Relaxed structures: amorphous B39Si39Zr22 oxide

A learned potential made each cell by melting and quenching, and DFT then relaxed it at 0 K.

A cell of the glass, with its volume free (B14O65Si14Zr8), relaxed in r2SCAN+rVV10:
101
Lattice="11.1368 0 0 0 11.1368 0 0 0 11.1368" pbc="T T T"
O 6.832 9.12 0.242
O 3.926 8.018 0.417
O 0.318 5.704 0.626
O 0.357 9.469 0.581
Si 4.147 6.454 0.683
B 1.679 9.836 0.664
O 9.348 3.293 0.846
O 8.929 9.865 0.91
O 5.675 5.978 1.021
B 7.579 10.003 1.008
Zr 9.476 5.304 1.161
O 2.941 5.769 1.399
O 4.584 10.536 1.52
Si 10.288 9.465 1.695
O 6.965 10.941 1.768
O 2.26 9.921 1.865
B 5.662 11.104 2.185
O 10.065 7.96 2.346
B 3.546 10.045 2.31
Zr 1.392 5.961 2.581
O 8.171 5.044 2.68
O 10.6 10.548 2.815
O 10.692 4.961 2.881
O 7.784 7.731 3.105
Zr 6.414 6.121 3.158
O 5.395 0.731 3.268
O 4.787 7.274 3.328
B 9.087 7.673 3.39
O 5.451 4.437 3.556
O 2.222 4.54 3.601
O 3.782 9.639 3.568
O 2.159 7.474 3.689
O 9.69 1.667 3.893
Zr 9.681 3.688 4.094
Si 3.62 8.086 4.081
Si 10.459 0.285 4.168
B 5.47 3.504 4.492
O 6.556 2.623 4.617
O 9.629 7.306 4.585
Si 6.049 1.069 4.716
O 0.825 0.42 4.758
O 7.205 0.013 4.998
O 0.202 3.482 5.153
O 9.671 10.508 5.264
O 4.387 3.315 5.353
Zr 2.104 3.85 5.368
O 8.94 4.874 5.521
O 6.438 6.126 5.451
O 2.724 1.803 5.75
O 3.918 8.252 5.679
O 4.996 1.012 5.934
Si 9.566 6.308 5.869
Si 1.695 0.574 6.094
Si 8.322 10.8 6.083
B 4.133 2.09 6.198
O 11.076 6.166 6.371
O 2.533 10.403 6.484
O 2.368 5.348 6.643
B 6.44 5.817 6.663
Si 3.025 8.902 6.867
O 7.874 9.481 6.921
O 1.736 7.957 6.976
O 8.707 6.992 7.086
O 8.541 0.869 7.162
Si 1.3 6.434 7.186
O 0.787 1.138 7.313
O 4.015 2.543 7.579
Si 8.83 8.458 7.729
O 10.363 8.978 7.662
O 6.388 5.459 7.894
O 3.824 8.935 8.288
B 0.993 1.766 8.538
B 10.828 9.938 8.504
B 4.897 2.626 8.575
O 5.994 1.838 8.744
Si 8.774 0.731 8.763
O 0.604 3.017 8.777
O 1.061 6.195 8.773
O 0.999 9.897 8.854
O 10.02 10.89 9.064
O 8.488 8.474 9.306
B 6.164 0.628 9.355
O 7.441 0.121 9.466
O 1.633 0.992 9.535
O 9.123 2.12 9.467
O 4.768 3.69 9.5
B 1.662 10.789 9.626
O 6.037 7.583 9.674
Zr 0.674 4.717 9.942
O 5.137 11.056 9.855
B 3.68 4.387 10.031
O 9.74 4.673 9.992
Zr 6.269 5.411 10.004
Zr 4.578 9.18 10.07
O 4.145 5.711 10.26
Si 8.868 3.361 10.428
O 7.316 3.832 10.405
O 2.514 3.939 10.377
Si 7.461 7.954 10.407
O 2.421 10.183 10.66
O 7.984 6.546 11.019

A cell of the glass, with its volume free (B14O65Si14Zr8), relaxed in r2SCAN+rVV10:
101
Lattice="11.2576 0 0 0 11.2576 0 0 0 11.2576" pbc="T T T"
O 1.676 9.103 0.115
O 5.521 6.791 0.209
B 4.254 7.318 0.256
Zr 0.698 1.308 0.382
O 3.478 4.067 0.604
O 7.225 8.825 0.838
O 10.04 1.507 0.915
O 7.793 2.194 0.931
B 7.369 3.476 0.86
O 0.295 4.964 0.87
O 3.876 7.862 1.46
Zr 2.881 9.931 1.494
B 8.917 1.718 1.605
O 1.433 2.476 1.821
O 7.689 4.429 1.771
O 9.548 5.872 1.844
O 1.071 11.003 1.822
B 10.685 5.107 1.93
B 8.196 5.691 1.959
Zr 2.111 4.278 2.113
O 2.222 6.329 2.277
O 7.385 6.722 2.317
B 2.772 7.519 2.357
Si 7.332 8.333 2.396
O 3.756 0.258 2.455
O 8.762 1.543 2.96
O 2.449 8.66 3.015
O 8.686 8.948 3.001
O 11.04 4.482 3.12
O 6.079 8.926 3.227
Si 0.664 11.038 3.402
O 11.009 1.07 3.69
O 11.037 9.745 3.748
B 9.747 1.486 3.916
O 2.889 4.17 3.922
Si 3.49 0.361 4.034
Si 9.559 9.461 4.259
O 1.973 11.098 4.325
Si 5.615 9.447 4.704
O 4.638 10.712 4.721
O 3.549 1.793 4.76
O 8.959 10.854 4.889
O 9.582 2.266 5.054
Zr 10.497 4.201 5.1
Si 2.894 3.193 5.175
O 8.009 6.619 5.167
B 9.324 7.032 5.344
O 10.33 6.108 5.419
O 4.86 8.226 5.43
O 9.61 8.354 5.417
O 1.225 3.148 5.611
O 6.913 9.916 5.564
B 7.766 10.987 5.593
O 8.493 4.187 6.009
O 7.546 0.878 6.284
Si 7.565 5.529 6.31
O 3.564 3.705 6.512
O 6.031 5.178 6.463
O 2.703 9.309 6.588
Si 3.898 8.211 6.729
B 0.682 2.722 6.844
Zr 8.764 2.247 7.016
O 3.372 6.735 7.015
O 10.761 3.394 7.089
O 0.787 10.458 7.444
O 1.193 1.739 7.599
O 8.291 6.246 7.631
B 1.827 9.586 7.61
Zr 4.319 5.122 7.665
O 9.973 0.901 7.757
O 4.915 8.614 7.973
Si 0.236 0.512 8.238
O 5.917 10.661 8.574
O 7.847 3.991 8.713
B 5.701 9.333 8.72
O 2.08 8.982 8.798
O 5.622 6.149 8.902
O 5.086 3.443 8.96
Si 8.599 5.475 9.007
O 7.168 1.734 9.133
O 2.642 4.638 9.107
O 10.099 5.1 9.371
Si 6.592 3.27 9.489
Si 6.382 0.445 9.723
O 0.337 0.419 9.815
O 6.437 8.65 9.84
O 1.008 6.896 9.995
Zr 0.706 4.973 10.053
Si 6.339 6.847 10.087
O 7.879 6.332 10.218
Si 2.012 8.138 10.158
Zr 3.3 3.068 10.255
O 5.074 1.153 10.402
O 1.221 2.997 10.42
O 3.507 7.445 10.396
O 7.229 10.774 10.75
B 4.043 0.325 10.921
O 2.862 0.997 11.008
O 6.6 3.79 11.013
B 6.968 9.467 10.977
O 4.308 10.305 11.219

A cell of the glass, with its volume free (B14O65Si14Zr8), relaxed in r2SCAN+rVV10:
101
Lattice="11.1482 0 0 0 11.1482 0 0 0 11.1482" pbc="T T T"
O 9.194 8.366 0.039
O 0.283 9.743 0.128
O 10.754 4.008 0.209
O 6.335 3.159 0.295
Si 9.27 3.42 0.29
Si 3.608 9.958 0.343
O 3.537 8.372 0.547
O 9.241 1.801 0.634
Zr 3.311 6.447 0.667
Si 10.454 8.751 0.968
O 2.05 4.157 1.142
B 6.99 3.542 1.431
O 8.259 4.074 1.379
O 4.869 5.625 1.509
O 0.041 7.407 1.487
O 2.999 10.712 1.639
B 9.17 1.048 1.789
O 8.23 0.027 1.865
B 1.053 3.934 2.104
O 9.857 9.536 2.249
B 8.528 9.916 2.347
O 0.677 2.657 2.385
O 2.36 6.737 2.417
O 6.363 3.232 2.59
O 0.427 4.99 2.728
Si 0.801 6.574 2.656
O 7.577 9.062 2.837
O 9.929 1.284 2.895
Si 5.321 6.149 2.952
O 6.928 6.324 2.961
O 4.881 7.69 3.205
Si 3.259 10.773 3.22
B 11.101 1.9 3.283
O 9.183 7.184 3.617
Si 7.616 7.629 3.646
O 4.646 9.982 3.578
O 3.201 1.094 3.799
B 6.587 3.105 3.915
B 4.553 8.684 4.037
O 4.685 5.164 4.052
O 2.132 9.933 4.129
O 0.302 7.107 4.162
O 0.412 1.668 4.536
O 5.598 2.438 4.615
O 7.71 3.569 4.553
B 10.1 7.093 4.566
O 2.706 3.48 4.973
Si 3.559 4.826 5.158
O 7.088 7.774 5.158
O 2.413 5.95 5.298
O 3.976 8.453 5.28
Zr 2.187 1.68 5.41
Si 2.684 9.398 5.574
O 9.943 6.94 5.912
B 5.585 2.239 5.956
Si 7.772 3.738 6.177
Zr 0.991 6.787 6.306
O 1.509 8.679 6.381
O 3.194 10.769 6.359
O 4.493 1.513 6.461
O 4.431 4.644 6.506
O 7.577 5.263 6.596
O 6.607 2.68 6.743
O 8.553 9.312 6.675
B 4.332 0.2 6.91
O 9.134 3.2 6.873
Zr 7.887 7.185 6.927
B 8.856 10.384 7.216
O 1.535 1.523 7.387
O 9.144 0.373 7.688
O 5.148 10.76 7.795
O 2.785 6.616 8.001
O 0.355 6.114 8.119
Zr 4.534 5.389 8.296
O 6.051 6.995 8.257
B 0.817 1.171 8.461
Zr 9.196 2.248 8.559
O 8.722 7.575 8.709
O 0.607 11.016 8.908
O 6.054 4.226 8.986
Si 1.52 6.799 9.022
O 0.03 2.204 9.101
O 1.16 8.35 9.312
O 7.198 1.661 9.37
O 3.34 3.925 9.352
Zr 6.081 11.06 9.528
O 7.637 9.863 9.554
O 4.804 2.003 9.708
B 5.859 7.099 9.654
B 3.55 2.602 9.776
Si 6.223 2.925 9.863
O 8.719 3.599 9.92
Si 1.16 9.866 9.906
Si 8.14 8.353 9.979
O 4.677 6.547 10.088
O 2.676 10.31 10.212
O 2.447 2.041 10.316
Zr 1.35 3.754 10.447
O 1.784 5.921 10.373
O 6.768 7.623 10.508
O 5.093 10.477 11.088

A cell of the glass, with its volume free (B14O65Si14Zr8), relaxed in r2SCAN+rVV10:
101
Lattice="11.2099 0 0 0 11.2099 0 0 0 11.2099" pbc="T T T"
O 2.552 5.417 0.169
O 3.002 9.375 0.323
O 10.74 10.045 0.309
B 4.209 8.767 0.442
O 7.347 9.946 0.502
O 2.442 2.534 0.623
O 6.937 7.189 0.621
B 2.672 10.68 0.613
O 10.831 1.43 0.655
B 10.29 8.803 0.72
Si 1.665 4.019 0.819
B 5.511 4.483 0.91
O 8.009 2.557 1.144
O 5.757 3.234 1.471
O 4.426 7.967 1.556
O 1.987 11.004 1.719
O 5.051 5.418 1.789
B 6.864 2.587 1.923
O 0.341 3.6 1.876
O 10.454 8.518 2.046
Zr 0.827 1.307 2.249
O 2.532 4.484 2.311
Zr 3.283 6.451 2.27
O 10.621 5.932 2.514
Zr 6.338 6.955 2.603
O 1.598 7.353 2.593
Si 0.009 7.39 2.888
O 6.777 1.956 3.124
Si 10.853 4.458 3.148
O 7.084 8.668 3.248
O 7.493 5.615 3.276
O 2.114 2.21 3.568
O 10.865 0.737 3.695
Si 2.268 3.767 3.834
O 9.513 3.88 3.775
O 4.511 6.579 3.991
O 0.859 4.481 4.264
O 7.914 11.069 4.286
Si 7.081 1.232 4.516
O 11.016 7.671 4.462
Si 7.53 9.493 4.548
O 3.5 4.276 4.726
B 10.841 0.769 5.047
Zr 8.032 4.685 4.96
Si 4.532 5.438 5.243
O 8.808 8.835 5.259
O 5.804 0.839 5.439
O 7.914 2.359 5.384
O 6.034 4.898 5.456
Si 9.828 7.621 5.548
O 9.053 6.229 5.604
O 6.253 9.472 5.56
O 10.482 1.918 5.725
O 11.162 10.889 5.795
Si 5.703 10.735 6.421
Si 9.146 2.277 6.523
O 3.842 6.058 6.585
O 4.168 10.554 6.856
O 10.584 7.941 6.973
O 9.084 3.797 7.053
O 2.147 9.431 7.265
B 3.503 9.432 7.295
Zr 0.231 9.745 7.321
O 8.787 1.155 7.605
O 4.239 8.37 7.727
O 6.667 10.877 7.716
Si 4.245 6.777 7.991
O 9.201 9.811 8.068
Si 8.174 11.033 8.294
O 0.409 3.549 8.36
O 5.703 6.232 8.372
O 8.519 6.134 8.476
Zr 9.94 4.599 8.862
Zr 9.615 7.792 9.05
O 2.504 4.378 9.212
O 10.915 6.238 9.18
O 0.16 9.337 9.35
B 1.22 3.898 9.367
O 3.358 6.552 9.374
O 7.468 8.147 9.615
O 10.929 0.418 9.729
Zr 6.968 6.031 9.816
O 7.976 0.07 9.894
O 6.785 2.515 9.988
B 2.827 5.466 9.984
O 9.516 2.338 10.1
B 11.028 10.332 10.223
O 8.417 4.509 10.414
B 5.727 1.826 10.534
O 4.447 2.301 10.496
B 10.454 1.412 10.603
O 0.67 3.927 10.658
O 5.209 8.894 10.732
Si 8.151 2.944 10.775
O 5.723 4.821 10.847
O 3.118 0.427 10.926
B 7.122 11.064 10.929
Si 6.799 8.6 11.015
B 3.329 1.763 11.09
O 9.697 7.972 11.05
O 6.029 0.638 11.196

A cell of the glass, with its volume free (B14O65Si14Zr8), relaxed in r2SCAN+rVV10:
101
Lattice="11.3683 0 0 0 11.3683 0 0 0 11.3683" pbc="T T T"
O 4.095 0.064 0.014
B 7.873 8.763 0.034
O 6.712 0.066 0.133
O 0.281 6.758 0.136
Zr 2.632 7.251 0.051
Si 0.23 1.237 0.444
O 3.495 5.522 0.377
O 1.162 8.831 0.379
O 1.842 1.315 0.641
B 0.172 8.018 0.843
O 8.847 1.152 1.182
O 7.185 8.598 1.225
Si 7.412 0.469 1.501
B 3.412 5.008 1.642
O 3.167 7.958 1.822
O 10.705 8.244 1.857
O 11.218 1.333 2.057
O 2.297 10.482 2.087
O 4.449 4.312 2.205
O 6.621 1.597 2.33
O 9.67 3.444 2.291
O 2.218 5.213 2.305
B 7.735 9.226 2.31
Si 9.682 1.839 2.421
O 9.446 6.063 2.503
O 7.566 10.574 2.564
Zr 2.245 1.152 2.867
Si 2.653 9.084 2.877
O 4.181 1.16 3.042
Si 9.787 7.555 3.04
O 8.506 8.555 3.206
Si 9.865 4.702 3.287
B 5.183 4.365 3.351
Si 5.599 1.674 3.562
O 1.907 2.965 3.579
Si 1.63 4.546 3.688
O 9.185 1.26 3.799
O 0.04 4.812 3.763
O 1.421 8.586 3.791
O 5.615 5.538 3.886
O 5.513 3.219 4.047
O 3.771 9.483 4.018
O 8.835 4.49 4.494
O 10.443 7.46 4.495
O 2.223 0.275 4.68
O 6.211 0.791 4.824
O 2.391 5.277 4.925
O 10.452 10.203 5.148
Zr 8.754 11.137 5.103
Si 3.199 10.436 5.198
B 5.866 5.585 5.252
Zr 0.331 8.696 5.443
B 8.301 4.824 5.689
O 7.095 5.469 5.811
B 5.592 0.39 6.019
O 4.481 10.981 6.016
O 4.801 5.755 6.081
O 7.576 9.934 6.216
Si 3.252 5.376 6.302
O 2.149 9.819 6.314
O 9.166 0.969 6.611
O 8.96 4.498 6.843
O 3.09 3.968 7.055
O 6.084 0.829 7.204
O 0.552 7.574 7.155
O 2.699 6.543 7.269
O 3.11 1.636 7.436
O 0.308 1.746 7.399
Zr 1.718 0.244 7.506
B 3.734 2.839 7.45
B 7.675 9.421 7.478
Si 10.356 0.876 7.661
B 1.565 7.017 7.829
O 7.039 8.218 7.765
O 5.052 2.867 7.854
O 11.055 10.758 7.893
B 5.57 1.625 8.189
O 8.429 10.01 8.463
Zr 8.725 4.835 8.739
O 7.08 5.848 8.967
Si 6.731 7.411 9.129
O 9.772 1.092 9.235
O 10.339 5.788 9.329
O 1.462 6.874 9.265
O 2.126 11.024 9.292
O 5.616 1.25 9.489
O 5.144 7.614 9.526
O 10.688 8.404 9.68
O 5.465 9.962 9.711
Zr 9.929 10.208 9.73
O 8.905 3.198 9.811
Si 11.278 6.947 9.865
B 4.698 8.854 9.893
B 9.819 2.247 10.036
O 7.623 7.909 10.378
Si 5.429 0.029 10.521
O 3.462 8.886 10.509
O 10.821 2.383 10.971
O 0.02 11.161 11.116
Zr 2.255 10.672 11.223
O 8.836 9.714 11.346

A cell of the glass, with its volume free (B14O65Si14Zr8), relaxed in r2SCAN+rVV10:
101
Lattice="11.2342 0 0 0 11.2342 0 0 0 11.2342" pbc="T T T"
O 7.995 8.855 0.229
Si 3.164 1.64 0.331
Zr 8.12 4.869 0.457
O 8.544 1.03 0.741
O 2.403 3.021 0.725
Zr 0.404 3.624 0.686
Si 6.81 7.877 0.738
O 4.717 1.687 0.797
O 5.088 10.6 0.812
O 2.381 0.423 1.012
Zr 3.051 5.219 1.045
O 10.454 8.509 1.009
B 5.424 0.617 1.247
O 7.253 6.462 1.325
O 1.15 9.749 1.435
O 3.297 7.087 1.553
B 4.926 9.516 1.631
O 5.92 8.615 1.862
B 0.021 9.164 1.905
B 1.841 10.833 1.945
Si 8.019 0.595 2.214
O 6.416 0.753 2.181
O 4.28 4.279 2.198
O 3.725 9.328 2.229
O 10.68 2.819 2.259
O 1.281 4.809 2.378
B 3.254 8.049 2.518
O 8.319 4.192 2.599
O 8.557 10.398 2.744
Si 9.368 3.032 3.125
O 10.893 9.256 3.219
O 8.545 1.664 3.309
O 1.795 11.181 3.252
O 2.737 7.82 3.729
Si 4.17 3.977 3.772
Si 9.46 9.647 3.878
O 3.906 2.376 3.998
Si 1.317 4.88 4.04
O 5.555 4.546 4.348
O 8.77 8.268 4.336
O 2.909 4.788 4.418
O 0.688 6.245 4.629
O 9.532 3.6 4.684
Zr 7.437 4.612 4.71
Si 2.007 11.092 4.838
O 0.616 3.684 4.918
B 4.031 1.62 5.138
B 7.701 7.825 5.097
O 9.813 10.652 5.101
O 3.533 0.343 5.198
O 7.608 6.459 5.256
Zr 1.837 7.695 5.439
O 1.023 0.953 5.526
O 1.639 9.671 5.526
B 10.667 3.439 5.558
O 6.833 8.714 5.644
O 7.12 3.273 6.118
O 4.662 2.175 6.219
O 3.537 7.409 6.402
B 9.835 10.707 6.477
O 6.747 0.683 6.585
B 0.645 0.845 6.831
Si 6.164 2.173 6.825
O 10.487 3.085 6.843
Zr 7.01 10.059 7.11
O 10.708 0.246 7.19
O 8.939 9.997 7.205
O 0.985 6.683 7.527
B 4.139 7.335 7.566
O 9.746 6.71 7.688
O 1.488 1.231 7.835
B 10.982 6.169 7.871
O 5.036 8.218 8.053
O 6.035 2.536 8.417
O 2.426 3.626 8.411
O 3.75 6.31 8.471
O 7.491 7.799 8.456
O 8.208 3.982 8.584
O 11.09 5.025 8.661
O 5.78 5.131 8.805
Zr 9.952 3.144 8.87
Si 1.913 2.199 9.026
Si 8.89 7.175 9.01
Zr 1.878 5.354 9.066
O 6.426 10.015 9.059
Si 6.712 3.803 9.163
Si 6.175 8.439 9.21
B 4.588 5.493 9.29
O 9.238 1.495 9.742
O 9.853 8.303 9.68
O 3.04 1.504 9.947
O 0.598 2.622 9.948
O 8.514 6.14 10.178
O 3.892 5.102 10.379
O 5.837 7.743 10.622
B 9.18 0.654 10.801
O 6.779 3.761 10.785
O 9.805 10.665 10.782
O 9.863 3.973 11.048
O 1.31 5.303 10.996
Si 9.544 9.103 11.047
